Relaxed point defects in Ga3SSe2 (Cmcm)

Each is one defect in a periodic cell, named by the atoms that it adds and removes. Nearby atoms may have rearranged, and its site needn't be the most stable one. Unless it was free, the lattice is the bulk crystal's, which may come from another functional.

One interstitial Ga atom (Ga37S12Se24, charge -1), relaxed in r2SCAN+rVV10:
73
Lattice="-11.0824 0 0 -5.5412 -9.6 0 0 0 15.9782" pbc="T T T"
Se -14.732 -8.509 1.63
S -11.154 -2.218 1.588
Se -7.333 -8.532 1.665
Se -12.873 -5.38 1.742
Se -9.178 -5.343 1.68
Se -7.38 -2.112 1.65
S -11.056 -8.546 1.786
S -5.49 -5.31 1.77
Se -3.696 -2.104 1.754
Ga -9.244 -7.515 2.829
Ga -5.473 -7.402 2.823
Ga -11.02 -4.187 2.827
Ga -7.289 -4.248 2.831
Ga -1.703 -1.096 2.829
Ga -12.889 -7.631 2.915
Ga -3.698 -4.297 2.858
Ga -9.314 -1.062 2.861
Ga -5.647 -0.987 2.911
Ga -12.834 -7.508 5.326
Ga -9.227 -7.502 5.252
Ga -5.442 -7.397 5.262
Ga -3.652 -4.279 5.278
Ga -7.252 -4.244 5.272
Ga -10.972 -4.109 5.256
Ga -1.614 -1.095 5.256
Ga -5.499 -1.011 5.323
Ga -8.925 -0.915 5.262
S -5.463 -5.315 6.32
S -10.873 -2.053 6.302
S -11.006 -8.524 6.368
Se -7.313 -8.518 6.386
Se -12.81 -5.277 6.409
Se -9.16 -5.328 6.377
Se -3.558 -2.111 6.398
Se -14.729 -8.414 6.569
Se -7.232 -2.18 6.587
Se -9.308 -7.476 9.512
S -5.58 -7.528 9.531
Se -7.486 -4.245 9.454
Se -12.978 -7.483 9.572
S -11.17 -4.286 9.649
Se -3.816 -4.311 9.566
Se -9.288 -1.081 9.557
Se -1.931 -1.084 9.557
S -5.604 -1.071 9.662
Ga -11.122 -8.594 10.72
Ga -14.903 -8.509 10.701
Ga -7.386 -8.469 10.662
Ga -5.758 -5.496 10.678
Ga -12.989 -5.312 10.701
Ga -9.32 -5.317 10.679
Ga -11.151 -2.2 10.679
Ga -3.819 -2.154 10.709
Ga -7.4 -2.14 10.707
Ga -11.118 -8.591 13.148
Ga -14.898 -8.509 13.138
Ga -7.368 -8.402 13.071
Ga -5.622 -5.435 13.087
Ga -12.964 -5.324 13.125
Ga -9.262 -5.33 13.106
Ga -11.123 -2.179 13.099
Ga -7.392 -2.139 13.143
Ga -3.811 -2.128 13.139
S -5.601 -7.477 14.22
S -11.134 -4.273 14.154
S -5.599 -1.072 14.21
Se -1.905 -1.041 14.239
Se -12.984 -7.477 14.298
Se -9.277 -7.471 14.312
Se -7.431 -4.286 14.316
Se -3.729 -4.268 14.344
Se -9.29 -1.082 14.295
Ga -12.886 -3.212 15.975

One interstitial Ga atom (Ga37S12Se24, charge -3), relaxed in r2SCAN+rVV10:
73
Lattice="-11.0824 0 0 -5.5412 -9.6 0 0 0 15.9782" pbc="T T T"
Se -15.063 -8.438 1.131
Se -7.368 -2.076 1.543
S -11.059 -8.559 1.58
Se -7.454 -8.494 1.584
Se -12.998 -5.557 1.628
Se -3.596 -2.188 1.632
S -5.548 -5.261 1.666
Se -9.318 -5.246 1.662
S -11.026 -2.051 1.702
Ga -9.195 -0.736 2.635
Ga -13.136 -7.987 2.728
Ga -5.553 -7.381 2.663
Ga -7.347 -4.254 2.738
Ga -5.491 -0.992 2.673
Ga -9.341 -7.47 2.766
Ga -3.662 -4.376 2.784
Ga -1.719 -1.065 2.767
Ga -9.989 -3.33 3.415
Ga -11.493 -5.765 3.57
Ga -5.56 -7.357 5.14
Ga -9.352 -1.034 5.081
Ga -5.612 -0.896 5.092
Ga -9.401 -7.395 5.179
Ga -12.942 -7.326 5.171
Ga -3.746 -4.258 5.234
Ga -7.435 -4.222 5.154
Ga -1.835 -0.99 5.209
Ga -11.234 -4.076 5.474
S -11.158 -8.482 6.249
S -5.599 -5.275 6.224
Se -7.439 -8.419 6.338
Se -7.435 -2.037 6.268
Se -3.777 -2.029 6.297
Se -14.846 -8.471 6.351
Se -9.26 -5.277 6.435
S -11.155 -1.935 6.408
Se -13.084 -5.187 6.669
Se -12.874 -7.576 9.578
Se -9.194 -7.574 9.569
Se -3.641 -4.35 9.588
Se -7.336 -4.349 9.563
Se -9.18 -1.171 9.577
Se -1.805 -1.188 9.562
S -5.502 -7.556 9.67
S -11.018 -4.383 9.697
S -5.499 -1.166 9.699
Ga -14.784 -8.606 10.724
Ga -7.29 -8.622 10.722
Ga -5.497 -5.482 10.737
Ga -12.836 -5.414 10.741
Ga -11.033 -2.293 10.737
Ga -11.026 -8.687 10.756
Ga -9.2 -5.419 10.759
Ga -7.297 -2.214 10.759
Ga -3.685 -2.2 10.764
Ga -7.348 -8.571 13.143
Ga -11.062 -8.663 13.185
Ga -14.813 -8.588 13.153
Ga -5.56 -5.453 13.158
Ga -12.879 -5.38 13.173
Ga -9.267 -5.376 13.191
Ga -11.086 -2.272 13.168
Ga -7.334 -2.201 13.19
Ga -3.726 -2.181 13.192
S -5.539 -7.538 14.193
Se -12.918 -7.544 14.33
S -11.088 -4.34 14.255
Se -3.695 -4.35 14.345
Se -9.236 -1.148 14.324
S -5.535 -1.144 14.252
Se -1.835 -1.125 14.346
Se -9.223 -7.536 14.363
Se -7.381 -4.344 14.386

One interstitial Se atom (Ga36S12Se25, charge +2), loosely relaxed in r2SCAN+rVV10:
73
Lattice="-11.0824 0 0 -5.5412 -9.6 0 0 0 15.9782" pbc="T T T"
Se -7.63 -8.698 1.28
Se -14.717 -8.622 1.441
Se -9.233 -5.33 1.603
S -5.563 -5.325 1.647
S -11.068 -2.192 1.642
Se -7.406 -2.156 1.63
Se -3.764 -2.237 1.627
S -11.164 -8.534 1.705
Se -12.99 -5.353 1.654
Ga -5.676 -7.595 2.045
Ga -1.822 -1.159 2.604
Ga -9.297 -7.518 2.671
Ga -9.314 -1.101 2.741
Ga -12.952 -7.512 2.799
Ga -7.347 -4.308 2.811
Ga -11.102 -4.244 2.76
Ga -5.566 -1.01 2.771
Ga -3.789 -4.363 2.863
Se -6.085 -7.079 4.337
Ga -1.734 -1.217 5.044
Ga -9.376 -7.413 5.111
Ga -11.074 -4.208 5.195
Ga -9.306 -1.049 5.197
Ga -5.542 -0.965 5.197
Ga -12.927 -7.464 5.252
Ga -7.312 -4.28 5.264
Ga -3.759 -4.259 5.325
Se -7.2 -8.428 5.991
S -11.062 -8.485 6.263
S -11.08 -2.122 6.256
Se -12.914 -5.305 6.401
Se -9.227 -5.339 6.365
Se -7.394 -2.055 6.383
Se -3.628 -2.006 6.351
Se -14.55 -8.653 6.683
S -5.533 -4.905 6.753
Ga -5.295 -7.166 7.183
Se -9.269 -7.44 9.505
Se -1.859 -1.034 9.512
Se -12.931 -7.421 9.561
S -5.557 -7.41 9.599
S -11.111 -4.249 9.61
Se -7.438 -4.228 9.552
Se -3.688 -4.233 9.571
Se -9.266 -1.064 9.554
S -5.566 -1.05 9.589
Ga -11.093 -8.596 10.69
Ga -14.787 -8.514 10.698
Ga -7.438 -8.508 10.683
Ga -12.879 -5.267 10.741
Ga -9.331 -5.279 10.708
Ga -5.571 -5.274 10.71
Ga -11.113 -2.191 10.705
Ga -7.347 -2.07 10.709
Ga -3.775 -2.052 10.693
Ga -11.111 -8.59 13.127
Ga -14.858 -8.488 13.14
Ga -7.367 -8.485 13.128
Ga -5.571 -5.369 13.148
Ga -9.329 -5.274 13.14
Ga -11.11 -2.2 13.132
Ga -7.351 -2.086 13.141
Ga -3.787 -2.081 13.13
Ga -12.899 -5.28 13.164
S -5.575 -7.451 14.194
S -11.109 -4.248 14.245
S -5.568 -1.047 14.224
Se -12.954 -7.457 14.285
Se -9.265 -7.448 14.265
Se -7.417 -4.25 14.293
Se -3.727 -4.245 14.294
Se -9.265 -1.057 14.273
Se -1.871 -1.054 14.26

One interstitial Se atom (Ga36S12Se25, charge +4), relaxed in r2SCAN+rVV10:
73
Lattice="-11.0824 0 0 -5.5412 -9.6 0 0 0 15.9782" pbc="T T T"
Ga -11.088 -4.021 0.783
Se -13.179 -5.175 1.074
Se -9.069 -5.275 1.224
S -11.088 -8.668 1.273
S -11.097 -1.84 1.458
Se -7.327 -2.119 1.574
Se -3.721 -2.096 1.615
Se -14.783 -8.446 1.695
Se -7.455 -8.437 1.75
S -5.519 -5.289 1.76
Ga -12.735 -7.289 2.068
Ga -9.531 -7.358 2.292
Ga -7.362 -4.257 2.746
Ga -9.225 -1.111 2.672
Ga -3.672 -4.258 2.768
Ga -1.834 -1.095 2.756
Ga -5.544 -0.923 2.762
Ga -5.56 -7.316 2.861
Se -11.282 -6.539 4.007
Ga -9.17 -1.221 5.072
Ga -7.296 -4.371 5.187
Ga -3.653 -4.364 5.226
Ga -1.793 -1.177 5.175
Ga -5.457 -0.997 5.228
Ga -5.483 -7.393 5.26
Ga -11.082 -4.549 5.75
Ga -12.588 -7.501 5.941
S -11.012 -2.305 6.071
Se -14.665 -8.631 6.237
S -5.492 -5.33 6.29
Se -7.322 -2.191 6.297
Se -3.648 -2.198 6.365
Se -7.027 -8.775 6.603
Se -9.049 -5.291 6.725
S -11.008 -8.854 6.85
Se -13.06 -5.306 6.832
Ga -9.074 -7.664 7.152
Se -7.396 -4.248 9.624
Se -9.271 -1.067 9.574
Se -1.877 -1.091 9.605
Se -12.967 -7.453 9.665
Se -9.234 -7.488 9.691
S -5.557 -7.465 9.664
S -11.117 -4.253 9.71
Se -3.734 -4.267 9.662
S -5.582 -1.104 9.687
Ga -11.176 -8.671 10.767
Ga -7.259 -8.568 10.782
Ga -14.88 -8.526 10.771
Ga -5.578 -5.416 10.783
Ga -12.906 -5.276 10.804
Ga -9.306 -5.198 10.771
Ga -11.095 -2.173 10.767
Ga -7.394 -2.087 10.773
Ga -3.786 -2.094 10.784
Ga -11.108 -8.593 13.19
Ga -14.898 -8.486 13.207
Ga -7.346 -8.488 13.221
Ga -5.595 -5.413 13.196
Ga -12.991 -5.285 13.232
Ga -9.255 -5.306 13.22
Ga -11.119 -2.066 13.21
Ga -7.384 -2.063 13.191
Ga -3.799 -2.058 13.191
Se -12.962 -7.457 14.318
Se -9.268 -7.459 14.335
S -5.582 -7.452 14.324
S -11.108 -4.198 14.316
Se -7.405 -4.226 14.346
Se -3.787 -4.219 14.326
S -5.588 -1.044 14.276
Se -9.259 -1.035 14.389
Se -1.905 -1.037 14.385

One interstitial Se atom (Ga36S12Se25, charge -2), loosely relaxed in r2SCAN+rVV10:
73
Lattice="-11.0824 0 0 -5.5412 -9.6 0 0 0 15.9782" pbc="T T T"
S -10.698 -2.352 1.304
Se -7.331 -8.429 1.42
Se -3.736 -2.175 1.408
Se -9.084 -5.4 1.634
Se -7.226 -2.171 1.645
Se -14.718 -8.604 1.716
Se -12.821 -5.301 1.717
S -11.016 -8.532 1.816
S -5.417 -5.372 1.814
Ga -1.553 -1.205 1.93
Ga -12.833 -7.49 2.839
Ga -5.523 -7.486 2.826
Ga -7.246 -4.311 2.83
Ga -10.884 -4.187 2.834
Ga -3.638 -4.204 2.824
Ga -9.186 -1.245 2.819
Ga -9.169 -7.588 2.905
Ga -5.358 -0.999 2.9
Se -1.076 -1.545 4.143
Ga -3 -0.372 4.721
Ga -12.898 -7.458 5.246
Ga -5.62 -7.476 5.261
Ga -9.23 -7.377 5.331
Ga -7.293 -4.288 5.287
Ga -10.952 -4.064 5.325
Ga -3.696 -4.129 5.26
Ga -9.354 -1.252 5.31
Ga -5.608 -1.041 5.32
Se -14.783 -8.577 6.323
S -11.101 -8.481 6.285
S -5.457 -5.355 6.253
Se -12.883 -5.268 6.328
Se -7.403 -8.458 6.539
Se -9.158 -5.282 6.511
Se -7.384 -2.161 6.489
Se -3.795 -2.097 6.546
S -10.794 -2.283 6.726
Se -12.94 -7.493 9.568
Se -9.26 -7.493 9.594
Se -7.392 -4.294 9.588
Se -3.707 -4.299 9.589
Se -9.236 -1.079 9.594
Se -1.861 -1.097 9.578
S -5.554 -7.494 9.695
S -11.101 -4.31 9.697
S -5.564 -1.086 9.702
Ga -7.363 -8.541 10.74
Ga -11.089 -2.216 10.725
Ga -3.756 -2.133 10.742
Ga -11.107 -8.608 10.758
Ga -14.826 -8.524 10.753
Ga -5.555 -5.415 10.755
Ga -12.903 -5.348 10.754
Ga -9.289 -5.331 10.753
Ga -7.36 -2.138 10.758
Ga -11.108 -8.605 13.186
Ga -14.823 -8.521 13.183
Ga -7.358 -8.521 13.174
Ga -12.903 -5.351 13.183
Ga -5.555 -5.411 13.186
Ga -9.286 -5.328 13.187
Ga -11.074 -2.219 13.161
Ga -7.359 -2.145 13.188
Ga -3.767 -2.145 13.177
S -5.551 -7.493 14.243
S -11.101 -4.297 14.231
S -5.558 -1.088 14.238
Se -9.252 -7.494 14.346
Se -9.241 -1.082 14.339
Se -1.852 -1.098 14.311
Se -12.941 -7.492 14.383
Se -7.394 -4.297 14.37
Se -3.702 -4.302 14.353

One interstitial Se atom (Ga36S12Se25, charge +1, atomic moments summing to 0.7 μB), loosely relaxed in r2SCAN+rVV10:
73
Lattice="-11.0824 0 0 -5.5412 -9.6 0 0 0 15.9782" pbc="T T T"
Se -7.602 -8.69 1.317
Se -14.753 -8.601 1.452
Se -3.799 -2.232 1.534
Se -12.971 -5.355 1.631
Se -9.206 -5.339 1.557
S -5.565 -5.321 1.623
S -11.036 -2.205 1.574
Se -7.415 -2.147 1.609
S -11.185 -8.544 1.652
Ga -5.685 -7.561 2.148
Ga -1.823 -1.23 2.526
Ga -9.34 -7.518 2.641
Ga -11.068 -4.246 2.72
Ga -9.32 -1.096 2.736
Ga -5.569 -1.011 2.744
Ga -12.954 -7.517 2.785
Ga -7.339 -4.305 2.798
Ga -3.782 -4.336 2.81
Se -6.12 -7.126 4.453
Ga -1.768 -1.268 4.933
Ga -9.398 -7.457 5.059
Ga -12.945 -7.475 5.234
Ga -7.271 -4.277 5.244
Ga -11.038 -4.22 5.155
Ga -9.327 -0.988 5.186
Ga -5.56 -0.967 5.177
Ga -3.736 -4.206 5.262
Se -7.336 -8.587 5.902
S -11.079 -8.489 6.238
S -11.097 -2.126 6.188
Se -9.195 -5.371 6.315
Se -12.905 -5.291 6.346
Se -7.438 -2.051 6.326
Se -3.619 -1.976 6.31
Se -14.545 -8.625 6.651
S -5.469 -4.72 6.691
Ga -5.391 -7.086 7.163
Se -9.245 -7.445 9.535
Se -1.855 -1.033 9.539
Se -12.935 -7.427 9.581
S -11.106 -4.248 9.645
Se -7.418 -4.247 9.566
Se -3.684 -4.244 9.594
Se -9.259 -1.053 9.57
S -5.565 -1.048 9.621
S -5.533 -7.423 9.767
Ga -11.087 -8.583 10.706
Ga -7.413 -8.509 10.739
Ga -9.316 -5.283 10.723
Ga -11.105 -2.18 10.724
Ga -7.353 -2.083 10.719
Ga -3.765 -2.06 10.708
Ga -14.771 -8.522 10.77
Ga -12.879 -5.278 10.765
Ga -5.559 -5.281 10.772
Ga -11.108 -8.583 13.14
Ga -3.779 -2.086 13.143
Ga -14.833 -8.499 13.194
Ga -7.376 -8.494 13.168
Ga -5.568 -5.356 13.194
Ga -12.897 -5.288 13.186
Ga -9.316 -5.281 13.156
Ga -11.106 -2.191 13.151
Ga -7.359 -2.089 13.153
S -5.57 -7.453 14.219
S -11.101 -4.249 14.25
S -5.566 -1.049 14.226
Se -12.934 -7.454 14.331
Se -9.272 -7.448 14.302
Se -7.422 -4.242 14.329
Se -3.714 -4.24 14.327
Se -9.26 -1.071 14.318
Se -1.87 -1.064 14.297

One interstitial Se atom (Ga36S12Se25, charge +3, atomic moments summing to 0.6 μB), relaxed in r2SCAN+rVV10:
73
Lattice="-11.0824 0 0 -5.5412 -9.6 0 0 0 15.9782" pbc="T T T"
Ga -11.09 -4.11 0.879
Se -13.18 -5.268 1.094
S -11.069 -8.778 1.151
Se -9.065 -5.359 1.26
S -11.087 -1.92 1.508
Se -7.35 -2.172 1.64
Se -14.797 -8.527 1.709
Se -3.682 -2.156 1.652
Se -7.424 -8.517 1.775
S -5.53 -5.32 1.773
Ga -12.708 -7.427 2.052
Ga -9.539 -7.493 2.26
Ga -5.526 -0.948 2.74
Ga -7.37 -4.316 2.81
Ga -3.667 -4.32 2.796
Ga -9.239 -1.164 2.774
Ga -1.803 -1.163 2.835
Ga -5.547 -7.346 2.878
Se -11.293 -6.759 3.925
Ga -9.224 -1.15 5.191
Ga -5.437 -0.952 5.216
Ga -5.48 -7.359 5.281
Ga -7.337 -4.367 5.251
Ga -3.641 -4.369 5.256
Ga -11.109 -4.241 5.313
Ga -1.708 -1.152 5.268
Ga -12.559 -7.431 5.939
Se -14.643 -8.542 6.28
S -5.5 -5.309 6.319
Se -7.3 -2.145 6.292
Se -3.635 -2.17 6.35
S -10.979 -2.088 6.375
Se -7.091 -8.668 6.6
Se -12.939 -5.199 6.722
Se -9.199 -5.162 6.653
S -10.995 -8.811 6.854
Ga -9.121 -7.511 7.051
Se -12.973 -7.439 9.645
Se -3.729 -4.262 9.64
Se -7.408 -4.249 9.61
Se -9.273 -1.059 9.578
Se -1.879 -1.082 9.599
Se -9.237 -7.455 9.656
S -5.561 -7.454 9.666
S -11.122 -4.241 9.71
S -5.585 -1.098 9.68
Ga -11.166 -8.647 10.733
Ga -7.281 -8.55 10.763
Ga -14.878 -8.514 10.761
Ga -5.579 -5.397 10.772
Ga -12.908 -5.268 10.796
Ga -9.316 -5.2 10.771
Ga -11.102 -2.169 10.772
Ga -7.395 -2.09 10.762
Ga -3.786 -2.094 10.772
Ga -11.107 -8.599 13.16
Ga -14.899 -8.496 13.195
Ga -7.354 -8.494 13.203
Ga -5.595 -5.403 13.19
Ga -12.981 -5.284 13.231
Ga -9.268 -5.299 13.224
Ga -11.123 -2.087 13.224
Ga -7.394 -2.081 13.179
Ga -3.79 -2.073 13.181
S -5.591 -1.056 14.239
Se -12.96 -7.469 14.299
Se -9.272 -7.465 14.321
S -5.586 -7.454 14.301
S -11.111 -4.213 14.343
Se -3.782 -4.225 14.332
Se -7.407 -4.233 14.355
Se -9.26 -1.04 14.386
Se -1.908 -1.036 14.385

One interstitial Se atom (Ga36S12Se25, charge -1, atomic moments summing to 0.6 μB), relaxed in r2SCAN+rVV10:
73
Lattice="-11.0824 0 0 -5.5412 -9.6 0 0 0 15.9782" pbc="T T T"
S -10.755 -2.323 1.298
Se -7.349 -8.386 1.36
Se -3.756 -2.183 1.392
Se -9.119 -5.372 1.64
Se -7.253 -2.16 1.64
Se -14.728 -8.601 1.7
Se -12.841 -5.323 1.681
S -11.014 -8.537 1.78
S -5.428 -5.371 1.799
Ga -1.619 -1.144 1.858
Ga -12.834 -7.501 2.822
Ga -9.172 -7.54 2.823
Ga -5.537 -7.492 2.798
Ga -7.246 -4.311 2.817
Ga -10.953 -4.168 2.807
Ga -3.639 -4.221 2.798
Ga -9.229 -1.226 2.802
Ga -5.413 -1.025 2.827
Se -1.077 -1.424 4.073
Ga -12.886 -7.472 5.231
Ga -5.585 -7.492 5.239
Ga -3.672 -4.18 5.241
Ga -9.216 -7.488 5.278
Ga -7.277 -4.303 5.253
Ga -10.967 -4.082 5.285
Ga -9.328 -1.255 5.28
Ga -5.501 -1.014 5.274
Ga -2.759 -0.505 5.28
S -5.444 -5.368 6.227
Se -14.769 -8.591 6.309
S -11.091 -8.496 6.293
Se -12.871 -5.29 6.329
Se -9.169 -5.346 6.392
Se -7.321 -2.141 6.391
Se -7.349 -8.37 6.685
S -10.758 -2.316 6.676
Se -3.817 -2.195 6.663
Se -12.95 -7.489 9.572
Se -9.265 -7.486 9.617
Se -7.403 -4.288 9.578
Se -3.708 -4.3 9.612
Se -9.235 -1.075 9.597
Se -1.867 -1.093 9.611
S -5.556 -7.485 9.708
S -11.105 -4.299 9.697
S -5.569 -1.08 9.712
Ga -11.083 -2.212 10.739
Ga -11.12 -8.601 10.767
Ga -14.83 -8.521 10.762
Ga -7.363 -8.529 10.759
Ga -5.57 -5.405 10.763
Ga -12.897 -5.347 10.763
Ga -9.295 -5.316 10.759
Ga -7.364 -2.139 10.762
Ga -3.769 -2.131 10.762
Ga -11.116 -8.606 13.193
Ga -14.825 -8.513 13.191
Ga -7.364 -8.511 13.188
Ga -5.568 -5.407 13.194
Ga -12.903 -5.344 13.191
Ga -9.288 -5.318 13.193
Ga -11.078 -2.221 13.174
Ga -7.361 -2.14 13.193
Ga -3.773 -2.137 13.192
S -11.101 -4.296 14.246
Se -9.266 -7.485 14.345
S -5.554 -7.488 14.251
Se -9.246 -1.079 14.34
S -5.565 -1.086 14.253
Se -1.854 -1.09 14.321
Se -12.942 -7.485 14.389
Se -7.399 -4.287 14.382
Se -3.711 -4.299 14.352

One interstitial S atom (Ga36S13Se24, charge +2), relaxed in r2SCAN+rVV10:
73
Lattice="-11.0824 0 0 -5.5412 -9.6 0 0 0 15.9782" pbc="T T T"
S -11.013 -8.776 1.132
Se -12.91 -5.156 1.431
Se -9.249 -5.172 1.528
S -5.513 -5.3 1.648
Se -7.343 -2.132 1.634
Se -3.655 -2.144 1.626
Se -14.729 -8.499 1.663
Se -7.352 -8.502 1.709
S -11.033 -2.041 1.667
Ga -9.452 -7.455 2.126
Ga -12.627 -7.438 2.075
Ga -5.497 -0.955 2.743
Ga -5.485 -7.298 2.79
Ga -7.285 -4.296 2.774
Ga -3.72 -4.311 2.77
Ga -11.106 -4.114 2.769
Ga -9.226 -1.096 2.786
Ga -1.764 -1.123 2.788
S -11.174 -7.133 3.993
Ga -5.477 -7.294 5.196
Ga -7.282 -4.293 5.208
Ga -3.718 -4.315 5.217
Ga -11.1 -4.115 5.218
Ga -9.222 -1.103 5.2
Ga -1.761 -1.129 5.203
Ga -5.495 -0.962 5.239
Ga -9.432 -7.462 5.893
Ga -12.625 -7.44 5.92
Se -14.727 -8.505 6.321
Se -7.333 -8.509 6.287
S -5.515 -5.296 6.339
S -11.029 -2.047 6.324
Se -7.339 -2.132 6.355
Se -3.656 -2.147 6.363
Se -9.242 -5.173 6.461
Se -12.905 -5.156 6.557
S -11.011 -8.78 6.855
Se -12.963 -7.472 9.625
Se -9.261 -7.467 9.627
Se -7.415 -4.276 9.594
Se -3.733 -4.28 9.608
Se -9.264 -1.08 9.592
Se -1.883 -1.074 9.587
S -5.573 -7.48 9.682
S -11.114 -4.267 9.699
S -5.577 -1.094 9.723
Ga -11.112 -8.613 10.769
Ga -14.871 -8.526 10.763
Ga -7.36 -8.526 10.763
Ga -5.579 -5.409 10.764
Ga -12.916 -5.301 10.767
Ga -9.312 -5.293 10.767
Ga -11.117 -2.187 10.762
Ga -7.387 -2.129 10.771
Ga -3.766 -2.121 10.769
Ga -11.109 -8.61 13.197
Ga -14.875 -8.522 13.202
Ga -7.362 -8.525 13.198
Ga -5.578 -5.408 13.197
Ga -12.918 -5.301 13.195
Ga -9.313 -5.291 13.197
Ga -11.118 -2.185 13.202
Ga -7.39 -2.13 13.195
Ga -3.766 -2.118 13.196
S -5.58 -1.094 14.24
Se -12.963 -7.473 14.337
Se -9.258 -7.464 14.337
S -5.578 -7.478 14.281
S -11.118 -4.267 14.263
Se -7.412 -4.279 14.368
Se -3.734 -4.278 14.354
Se -9.266 -1.076 14.373
Se -1.882 -1.072 14.378

One interstitial S atom (Ga36S13Se24, charge +4), relaxed in r2SCAN+rVV10:
73
Lattice="-11.0824 0 0 -5.5412 -9.6 0 0 0 15.9782" pbc="T T T"
Se -7.404 -2.116 1.55
Se -14.824 -8.555 1.641
Se -12.946 -5.316 1.579
Se -9.228 -5.324 1.573
Se -3.688 -2.115 1.55
Se -7.33 -8.563 1.657
S -11.075 -8.537 1.662
S -5.54 -5.336 1.654
S -11.092 -2.04 1.765
Ga -12.818 -7.456 2.715
Ga -9.332 -7.46 2.715
Ga -7.317 -4.269 2.734
Ga -3.773 -4.26 2.739
Ga -11.085 -4.227 2.675
Ga -5.547 -1.033 2.74
Ga -5.531 -7.335 2.838
Ga -9.205 -1.112 2.849
Ga -1.882 -1.118 2.863
Ga -12.91 -7.519 5.184
Ga -9.233 -7.52 5.183
Ga -7.297 -4.26 5.175
Ga -3.781 -4.249 5.181
Ga -11.084 -4.145 5.187
Ga -5.538 -1.052 5.182
Ga -5.531 -7.382 5.266
Ga -9.247 -1.091 5.272
Ga -1.827 -1.093 5.286
S -11.072 -8.532 6.163
Se -12.928 -5.321 6.237
Se -9.237 -5.325 6.242
S -5.537 -5.302 6.293
S -11.076 -2.126 6.282
Se -14.759 -8.516 6.392
Se -7.39 -8.511 6.393
Se -7.363 -2.139 6.404
Se -3.716 -2.133 6.415
Se -12.91 -7.466 9.565
Se -9.256 -7.462 9.575
Se -9.232 -1.081 9.581
Se -1.855 -1.079 9.583
S -5.545 -7.468 9.684
S -11.08 -4.298 9.674
Se -7.381 -4.269 9.719
Se -3.691 -4.273 9.73
S -5.547 -1.071 9.825
Ga -14.803 -8.5 10.697
Ga -7.367 -8.505 10.706
Ga -11.085 -2.221 10.702
Ga -11.085 -8.545 10.794
Ga -5.537 -5.448 10.789
Ga -12.84 -5.345 10.79
Ga -9.317 -5.335 10.795
Ga -7.394 -2.082 10.79
Ga -3.699 -2.081 10.787
Ga -14.758 -8.461 13.121
Ga -7.404 -8.472 13.13
Ga -11.078 -2.279 13.126
Ga -11.076 -8.564 13.234
Ga -12.846 -5.339 13.231
Ga -9.299 -5.331 13.237
Ga -5.537 -5.379 13.286
Ga -7.289 -2.151 13.26
Ga -3.808 -2.157 13.264
S -5.536 -7.545 14.235
S -11.077 -4.267 14.322
S -5.546 -1.064 14.306
Se -9.291 -1.036 14.304
Se -1.783 -1.048 14.322
Se -12.934 -7.482 14.423
Se -9.218 -7.483 14.424
Se -7.39 -4.282 14.406
Se -3.676 -4.291 14.396
S -11.091 -0.042 15.97

One interstitial S atom (Ga36S13Se24, charge -2), loosely relaxed in r2SCAN+rVV10:
73
Lattice="-11.0824 0 0 -5.5412 -9.6 0 0 0 15.9782" pbc="T T T"
S -10.731 -2.319 1.315
Se -3.787 -2.175 1.375
Se -7.308 -8.483 1.498
Se -9.102 -5.408 1.628
Se -14.708 -8.578 1.692
Se -12.829 -5.29 1.732
Se -7.272 -2.151 1.698
S -11.019 -8.523 1.806
S -5.445 -5.359 1.797
Ga -1.603 -1.268 1.985
Ga -12.829 -7.486 2.842
Ga -5.489 -7.456 2.829
Ga -7.277 -4.32 2.833
Ga -10.891 -4.173 2.84
Ga -3.661 -4.187 2.818
Ga -9.246 -1.205 2.819
Ga -9.174 -7.593 2.91
Ga -5.355 -0.98 2.911
S -1.286 -1.802 4.077
Ga -2.954 -0.448 4.701
Ga -12.882 -7.453 5.251
Ga -9.212 -7.413 5.329
Ga -5.579 -7.437 5.262
Ga -7.316 -4.301 5.285
Ga -10.951 -4.053 5.328
Ga -3.706 -4.107 5.255
Ga -9.436 -1.215 5.295
Ga -5.625 -1.036 5.325
Se -14.768 -8.555 6.341
S -11.09 -8.484 6.295
Se -12.89 -5.255 6.315
S -5.469 -5.331 6.27
Se -7.444 -2.147 6.435
Se -7.352 -8.514 6.474
Se -9.171 -5.306 6.515
Se -3.828 -2.086 6.56
S -10.866 -2.247 6.691
Se -12.921 -7.486 9.571
Se -9.237 -7.493 9.593
Se -7.373 -4.287 9.589
Se -3.691 -4.295 9.59
Se -9.224 -1.076 9.592
Se -1.846 -1.092 9.579
S -5.533 -7.491 9.693
S -11.084 -4.305 9.697
S -5.547 -1.082 9.706
Ga -7.34 -8.538 10.742
Ga -11.075 -2.212 10.728
Ga -3.738 -2.129 10.745
Ga -11.088 -8.602 10.757
Ga -14.806 -8.521 10.755
Ga -5.537 -5.414 10.757
Ga -12.887 -5.34 10.754
Ga -9.271 -5.328 10.751
Ga -7.347 -2.131 10.758
Ga -11.085 -8.6 13.187
Ga -14.807 -8.516 13.187
Ga -7.341 -8.52 13.177
Ga -5.541 -5.411 13.189
Ga -12.882 -5.344 13.184
Ga -9.267 -5.329 13.188
Ga -11.059 -2.218 13.164
Ga -7.343 -2.142 13.187
Ga -3.749 -2.141 13.18
S -5.537 -7.492 14.249
S -11.079 -4.295 14.235
S -5.543 -1.084 14.236
Se -9.225 -1.08 14.34
Se -1.835 -1.096 14.317
Se -12.919 -7.486 14.38
Se -9.232 -7.491 14.354
Se -7.378 -4.293 14.372
Se -3.686 -4.301 14.35
